Relaxed structures from a DFT study of a recoiling Al atom in AlN (P63mc); wurtzite structure, bonded to 4 N, 192-atom cell at 0 K, 52° from pointing at a bonded neighbour, on a line that passes 1.0 Å from the Al atom 4.2 Å ahead

They can include metastable forms, forms that only their symmetry keeps from distorting, and reference structures, such as a clean host or a free molecule. Many lattices were held, and may come from another functional. Learned potentials proposed many of the starting structures, and made any amorphous part.

A supercell after a recoil (96 Al and 96 N atoms), relaxed in r2SCAN:
192
Lattice="4.6548 8.0624 -9.9511 -4.6548 -8.0624 -9.9511 -4.6548 13.4373 0" pbc="T T T"
N -1.461 4.549 -18.161
N 0.099 1.85 -18.144
N -3.026 7.225 -18.116
N -4.561 9.917 -18.088
N -3.023 12.594 -18.108
Al -1.458 0.965 -17.494
Al -3.001 3.647 -17.508
Al 0.059 3.629 -17.486
Al -1.488 6.322 -17.516
Al -3.019 9.014 -17.514
Al -4.573 11.703 -17.506
N -0.058 3.565 -15.712
N -1.47 0.933 -15.6
N -3.047 3.663 -15.624
N -4.577 6.335 -15.624
N -1.472 6.334 -15.633
N -6.129 9.02 -15.625
N -3.023 9.011 -15.609
N 0.058 9.036 -15.621
N -4.573 11.697 -15.595
N -1.481 11.705 -15.622
N -3.013 14.378 -15.62
Al -3.009 1.874 -15.056
Al 0.107 1.906 -15.054
Al -1.477 -0.837 -15.046
Al -4.572 4.545 -15.031
Al -1.421 4.525 -15.048
Al -6.12 7.23 -15.044
Al -3.011 7.206 -15.046
Al 0.092 7.215 -15.008
Al -4.572 9.903 -15.047
Al -1.467 9.92 -15.042
Al -3.021 12.609 -15.028
N -3.035 1.869 -13.156
N 0.1 1.856 -13.15
N -3.04 -3.535 -13.12
N -4.566 -0.841 -13.136
N -1.476 -0.829 -13.105
N -4.586 4.547 -13.132
N -1.474 4.535 -13.139
N -6.126 7.239 -13.128
N -3.016 7.202 -13.149
N 0.072 7.235 -13.113
N -4.561 9.899 -13.106
N -1.454 9.921 -13.146
N -3.029 12.596 -13.116
N 0.078 12.587 -13.136
N -1.459 15.264 -13.107
N 1.65 4.54 -12.702
Al -3.027 -1.737 -12.586
Al -4.569 0.961 -12.563
Al -1.463 1.019 -12.629
Al -3.02 3.662 -12.56
Al 0.102 3.658 -12.558
Al -7.68 6.327 -12.555
Al -4.571 6.33 -12.555
Al -6.13 9.019 -12.581
Al -2.967 8.981 -12.618
Al -4.572 11.705 -12.588
Al -1.469 11.703 -12.552
Al -6.123 3.639 -12.538
Al -1.451 6.309 -12.547
Al 1.64 6.322 -12.543
Al 0.096 9.01 -12.549
Al -3.02 14.409 -12.547
Al 0.086 14.384 -12.547
Al -1.464 17.079 -12.542
N -4.693 -4.491 -10.733
N -6.11 -1.744 -10.674
N -4.557 0.942 -10.659
N -1.478 1.071 -10.718
N -3.046 3.668 -10.653
N -7.67 6.345 -10.659
N -4.581 6.356 -10.652
N -2.91 8.951 -10.712
N 3.183 9.005 -10.653
N 1.606 11.687 -10.668
N -2.961 -1.781 -10.617
N -6.124 3.642 -10.642
N 0.03 3.624 -10.618
N -1.459 6.315 -10.641
N 1.64 6.401 -10.607
N 0.098 9.024 -10.646
N -6.13 9.1 -10.609
N -4.633 11.666 -10.623
N -1.493 11.695 -10.648
N -3.033 14.378 -10.639
N 0.096 14.369 -10.646
N -1.396 17.037 -10.606
N 0.089 19.766 -10.625
Al -3.219 -3.634 -10.258
Al -1.471 -0.642 -10.278
Al 1.646 4.543 -10.279
Al -4.393 9.815 -10.269
Al -4.597 -6.259 -10.065
Al -4.587 -0.836 -10.053
Al -6.116 1.847 -10.054
Al -3.046 1.895 -10.072
Al 0.098 1.886 -10.056
Al -7.677 4.535 -10.053
Al -4.586 4.551 -10.057
Al -2.997 7.181 -10.059
Al 0.09 7.229 -10.05
Al -1.42 9.911 -10.061
Al 1.645 9.903 -10.054
Al 0.076 12.591 -10.062
Al -1.452 15.278 -10.053
Al 1.637 15.284 -10.063
Al -1.474 4.531 -10.05
Al -6.13 7.218 -10.039
Al 3.187 7.225 -10.034
Al -3.016 12.606 -10.046
Al 0.1 17.967 -10.038
Al -6.141 10.791 -9.064
N -2.947 -3.486 -8.264
N -1.459 -0.944 -8.274
N -4.652 9.969 -8.269
N -4.603 -0.837 -8.184
N -6.121 1.848 -8.159
N -3.019 1.82 -8.177
N 0.072 1.814 -8.162
N -4.575 4.53 -8.163
N 1.63 4.533 -8.219
N -6.136 7.193 -8.17
N -3.048 7.241 -8.166
N -1.492 9.917 -8.169
N 1.638 9.917 -8.154
N -2.994 12.608 -8.157
N 0.092 12.596 -8.166
N -1.466 15.279 -8.153
N -1.489 4.54 -8.149
N 0.066 7.234 -8.149
N 3.195 7.235 -8.133
Al -4.584 0.949 -7.551
Al -1.478 0.933 -7.571
Al -6.129 3.639 -7.566
Al -3.026 3.626 -7.571
Al 0.091 3.647 -7.611
Al -7.688 6.311 -7.554
Al -1.479 6.335 -7.568
Al 1.631 6.312 -7.607
Al -3.033 9.018 -7.561
Al 0.082 9.019 -7.565
Al -1.441 11.705 -7.558
Al -3.006 14.406 -7.563
Al 0.083 14.39 -7.57
Al -1.484 17.091 -7.61
Al -4.58 6.312 -7.54
Al -4.467 11.76 -7.464
Al -3.154 -1.702 -7.409
Al -6.16 8.883 -7.4
N -3.024 -1.535 -5.674
N -1.441 0.946 -5.697
N -3.023 3.612 -5.682
N 0.082 3.64 -5.689
N -4.557 6.282 -5.659
N -1.476 6.337 -5.674
N 1.63 6.32 -5.674
N -5.94 8.905 -5.666
N -2.996 9.04 -5.686
N 0.089 9.023 -5.673
N -1.47 11.712 -5.668
N -3.009 14.388 -5.669
N -4.552 11.71 -5.64
Al -1.494 -0.86 -5.051
Al -3.016 1.815 -5.098
Al 0.085 1.841 -5.11
Al -4.57 4.513 -5.083
Al -1.485 4.535 -5.119
Al 1.625 4.534 -5.11
Al -3.039 7.237 -5.091
Al 0.081 7.229 -5.103
Al -1.459 9.92 -5.081
Al -6.117 7.227 -5.05
Al -4.591 9.894 -5.043
Al -3.006 12.605 -5.047
N -1.451 -0.836 -3.166
N -3.01 1.838 -3.197
N 0.08 1.831 -3.214
N -1.494 4.54 -3.22
N -3.021 7.231 -3.189
N -4.547 9.916 -3.157
N -1.463 9.913 -3.182
N -3.016 12.601 -3.163
Al 0.025 3.609 -2.68
Al -1.47 0.935 -2.597
Al -3.033 3.625 -2.615
Al -1.479 6.328 -2.622
Al -3.016 9.019 -2.584
Al -4.578 11.695 -2.573
N -2.996 9.01 -0.687
Al -1.53 4.534 -0.129
